Relaxed structures from a DFT study of O2 adsorbed on bare monoclinic HfO2(-111)

They can include metastable forms and reference structures, such as a clean host or a free molecule. Learned potentials proposed many of the starting structures, and made any amorphous part.

A slab (Hf36O74, net moment 2 μB), relaxed in r2SCAN+rVV10 with the first 36 atoms held:
110
Lattice="11.8704 0 0 -4.9449 11.0328 0 0 0 26" pbc="T T F"
O 7.925 3.174 5
O 2.319 6.852 5
O -3.286 10.529 5
O 10.59 0.415 5.448
O 4.985 4.093 5.448
O -0.62 7.771 5.448
O 4.385 0.5 5.553
O -1.22 4.177 5.553
O 5.045 7.855 5.553
O 8.164 0.628 5.949
Hf 9.442 2.306 5.904
O 2.559 4.306 5.949
Hf 3.837 5.984 5.904
O -3.046 7.983 5.949
Hf -1.768 9.662 5.904
O 1.771 1.988 6.135
O 8.036 5.665 6.135
O 2.431 9.343 6.135
Hf 3.791 2.556 6.16
Hf -1.815 6.234 6.16
Hf 4.451 9.911 6.16
Hf 6.25 0.095 6.445
Hf 0.579 0.316 6.425
Hf 0.645 3.773 6.445
Hf 6.844 3.994 6.425
Hf 6.91 7.45 6.445
Hf 1.239 7.671 6.425
O 5.826 2.099 6.943
O 0.221 5.776 6.943
O 6.486 9.454 6.943
O -0.571 2.208 7.154
O 5.695 5.886 7.154
O 0.089 9.564 7.154
O 8.513 3.061 7.492
O 2.908 6.738 7.492
O -2.697 10.416 7.492
O 3.737 2.893 8.129
O -1.869 6.569 8.131
O 4.397 10.249 8.131
O 6.638 0.182 8.497
O 1.03 3.859 8.496
O 7.297 7.536 8.496
O 0.225 0.262 8.733
O 6.49 3.939 8.734
O 0.886 7.618 8.733
Hf 5.488 2.023 9.034
Hf -0.12 5.7 9.033
Hf 6.145 9.379 9.032
O 4.216 0.429 9.198
O -1.392 4.107 9.201
O 4.874 7.785 9.193
Hf -0.287 2.239 9.273
Hf 5.978 5.917 9.274
Hf 0.374 9.594 9.274
Hf 8.537 3.535 9.503
Hf 2.934 7.218 9.5
Hf -2.671 10.894 9.5
O 9.644 1.67 9.578
O 4.038 5.348 9.579
O -1.568 9.024 9.574
Hf 8.37 0.078 9.746
Hf 2.765 3.755 9.739
Hf -2.839 7.433 9.741
O 1.763 1.837 10.039
O 8.028 5.513 10.043
O 2.423 9.194 10.043
O 7.221 1.918 10.284
O 1.616 5.597 10.277
O -3.989 9.273 10.278
O 4.508 2.882 10.637
O -1.088 6.563 10.645
O 5.174 10.238 10.644
O -0.254 2.723 11.279
O 6.009 6.409 11.279
O 0.397 10.064 11.284
O 8.822 3.567 11.629
O 3.219 7.248 11.62
O -2.384 10.924 11.619
O 8.028 0.004 11.836
O 2.427 3.681 11.829
O -3.177 7.357 11.83
Hf 1.412 1.783 12.347
Hf 7.609 2.005 12.347
Hf 7.676 5.462 12.34
Hf 2.005 5.685 12.329
Hf -3.6 9.359 12.33
Hf 2.07 9.141 12.351
O 0.221 0.112 12.632
Hf 4.459 3.222 12.605
O 6.471 3.797 12.6
Hf -1.141 6.9 12.615
O 0.879 7.469 12.644
Hf 5.127 10.578 12.614
O 5.686 1.474 12.81
O 0.091 5.152 12.831
O 6.361 8.827 12.841
Hf -1.183 3.473 12.866
Hf 5.078 7.15 12.871
Hf -0.53 10.829 12.869
O 9.5 1.588 13.206
O 3.867 5.28 13.223
O -1.737 8.955 13.226
O 3.266 1.684 13.328
O -2.337 5.362 13.326
O 3.93 9.038 13.327
O 0.332 2.603 13.774
O 6.592 6.269 13.773
O 0.991 9.966 13.776
O 7.412 2.474 15.102
O 8.116 3.327 15.583

A slab (Hf36O74, net moment 2 μB), relaxed in r2SCAN+rVV10 with the first 36 atoms held:
110
Lattice="11.8704 0 0 -4.9449 11.0328 0 0 0 26" pbc="T T F"
O 7.925 3.174 5
O 2.319 6.852 5
O -3.286 10.529 5
O 10.59 0.415 5.448
O 4.985 4.093 5.448
O -0.62 7.771 5.448
O 4.385 0.5 5.553
O -1.22 4.177 5.553
O 5.045 7.855 5.553
O 8.164 0.628 5.949
Hf 9.442 2.306 5.904
O 2.559 4.306 5.949
Hf 3.837 5.984 5.904
O -3.046 7.983 5.949
Hf -1.768 9.662 5.904
O 1.771 1.988 6.135
O 8.036 5.665 6.135
O 2.431 9.343 6.135
Hf 3.791 2.556 6.16
Hf -1.815 6.234 6.16
Hf 4.451 9.911 6.16
Hf 6.25 0.095 6.445
Hf 0.579 0.316 6.425
Hf 0.645 3.773 6.445
Hf 6.844 3.994 6.425
Hf 6.91 7.45 6.445
Hf 1.239 7.671 6.425
O 5.826 2.099 6.943
O 0.221 5.776 6.943
O 6.486 9.454 6.943
O -0.571 2.208 7.154
O 5.695 5.886 7.154
O 0.089 9.564 7.154
O 8.513 3.061 7.492
O 2.908 6.738 7.492
O -2.697 10.416 7.492
O 3.737 2.892 8.131
O -1.868 6.572 8.131
O 4.397 10.249 8.129
O 6.635 0.182 8.496
O 1.032 3.859 8.497
O 7.298 7.537 8.497
O 0.225 0.262 8.734
O 6.491 3.941 8.733
O 0.885 7.617 8.733
Hf 5.485 2.023 9.033
Hf -0.12 5.701 9.032
Hf 6.148 9.378 9.033
O 4.213 0.43 9.2
O -1.392 4.108 9.192
O 4.876 7.784 9.196
Hf -0.287 2.24 9.274
Hf 5.979 5.917 9.275
Hf 0.373 9.594 9.273
Hf 8.539 3.541 9.5
Hf 2.934 7.216 9.499
Hf -2.673 10.891 9.503
O 9.644 1.671 9.581
O 4.038 5.347 9.575
O -1.566 9.025 9.578
Hf 8.37 0.078 9.738
Hf 2.767 3.755 9.741
Hf -2.84 7.434 9.745
O 1.762 1.837 10.043
O 8.028 5.517 10.043
O 2.423 9.193 10.039
O 7.221 1.921 10.277
O 1.616 5.596 10.278
O -3.989 9.273 10.283
O 4.517 2.886 10.645
O -1.091 6.56 10.645
O 5.166 10.234 10.636
O -0.255 2.737 11.278
O 6.003 6.39 11.284
O 0.406 10.078 11.28
O 8.824 3.572 11.621
O 3.221 7.248 11.619
O -2.385 10.923 11.627
O 8.031 0.004 11.828
O 2.429 3.68 11.831
O -3.182 7.361 11.835
Hf 1.411 1.785 12.34
Hf 7.61 2.008 12.328
Hf 2.006 5.683 12.33
Hf 2.072 9.14 12.347
Hf -3.599 9.362 12.344
Hf 7.676 5.464 12.352
O 0.204 0.121 12.587
Hf 4.464 3.222 12.616
O 6.484 3.792 12.644
Hf -1.138 6.901 12.614
O 0.881 7.468 12.631
Hf 5.118 10.58 12.603
O 5.696 1.475 12.83
O 0.096 5.151 12.844
O 6.349 8.832 12.818
Hf -1.186 3.474 12.87
Hf 5.076 7.154 12.869
Hf -0.524 10.827 12.868
O 9.472 1.602 13.222
O 3.868 5.279 13.225
O -1.711 8.945 13.205
O 3.268 1.684 13.327
O -2.335 5.362 13.327
O 3.928 9.04 13.328
O 0.325 2.588 13.773
O 6.596 6.29 13.777
O 0.993 9.959 13.773
O -3.793 9.866 15.114
O 7.053 10.27 15.599

A slab (Hf36O74, net moment 2 μB), relaxed in r2SCAN+rVV10 with the first 36 atoms held:
110
Lattice="11.8704 0 0 -4.9449 11.0328 0 0 0 26" pbc="T T F"
O 7.925 3.174 5
O 2.319 6.852 5
O -3.286 10.529 5
O 10.59 0.415 5.448
O 4.985 4.093 5.448
O -0.62 7.771 5.448
O 4.385 0.5 5.553
O -1.22 4.177 5.553
O 5.045 7.855 5.553
O 8.164 0.628 5.949
Hf 9.442 2.306 5.904
O 2.559 4.306 5.949
Hf 3.837 5.984 5.904
O -3.046 7.983 5.949
Hf -1.768 9.662 5.904
O 1.771 1.988 6.135
O 8.036 5.665 6.135
O 2.431 9.343 6.135
Hf 3.791 2.556 6.16
Hf -1.815 6.234 6.16
Hf 4.451 9.911 6.16
Hf 6.25 0.095 6.445
Hf 0.579 0.316 6.425
Hf 0.645 3.773 6.445
Hf 6.844 3.994 6.425
Hf 6.91 7.45 6.445
Hf 1.239 7.671 6.425
O 5.826 2.099 6.943
O 0.221 5.776 6.943
O 6.486 9.454 6.943
O -0.571 2.208 7.154
O 5.695 5.886 7.154
O 0.089 9.564 7.154
O 8.513 3.061 7.492
O 2.908 6.738 7.492
O -2.697 10.416 7.492
O 3.738 2.894 8.13
O -1.869 6.572 8.133
O 4.397 10.246 8.131
O 6.637 0.181 8.496
O 1.03 3.86 8.497
O 7.299 7.536 8.498
O 0.225 0.261 8.734
O 6.491 3.941 8.734
O 0.885 7.618 8.733
Hf 5.486 2.023 9.032
Hf -0.123 5.704 9.037
Hf 6.148 9.377 9.032
O 4.213 0.431 9.194
O -1.392 4.107 9.199
O 4.875 7.785 9.196
Hf -0.287 2.24 9.273
Hf 5.98 5.918 9.274
Hf 0.372 9.594 9.273
Hf 8.539 3.538 9.5
Hf 2.935 7.216 9.499
Hf -2.672 10.895 9.499
O 9.642 1.669 9.575
O 4.039 5.348 9.577
O -1.567 9.027 9.579
Hf 8.372 0.077 9.741
Hf 2.766 3.755 9.739
Hf -2.833 7.429 9.751
O 1.761 1.84 10.037
O 8.027 5.516 10.046
O 2.421 9.193 10.043
O 7.219 1.917 10.278
O 1.618 5.596 10.274
O -3.989 9.272 10.28
O 4.515 2.882 10.645
O 5.175 10.239 10.645
O -1.09 6.561 10.653
O -0.263 2.714 11.282
O 6.004 6.398 11.283
O 0.401 10.082 11.28
O 8.821 3.565 11.618
O 3.221 7.248 11.618
O -2.392 10.933 11.616
O 8.031 0.002 11.831
O 2.426 3.68 11.829
O -3.175 7.358 11.844
Hf 1.407 1.786 12.347
Hf 7.607 2.004 12.33
Hf 7.673 5.46 12.348
Hf 2.002 5.683 12.323
Hf 2.069 9.138 12.341
Hf -3.605 9.366 12.329
O 0.214 0.115 12.639
Hf 4.461 3.223 12.614
O 6.48 3.79 12.635
Hf -1.146 6.897 12.643
O 0.879 7.469 12.616
Hf 5.12 10.577 12.615
O 5.695 1.474 12.838
O 0.09 5.148 12.825
O 6.352 8.83 12.835
Hf -1.192 3.471 12.869
Hf 5.075 7.15 12.871
Hf -0.535 10.831 12.865
O 9.47 1.6 13.226
O 3.864 5.279 13.223
O -1.745 8.98 13.223
O 3.266 1.685 13.326
O -2.342 5.346 13.324
O 3.923 9.04 13.328
O 0.327 2.604 13.774
O 6.591 6.279 13.775
O 0.979 9.948 13.775
O -0.625 7.051 15.166
O -0.02 7.952 15.696
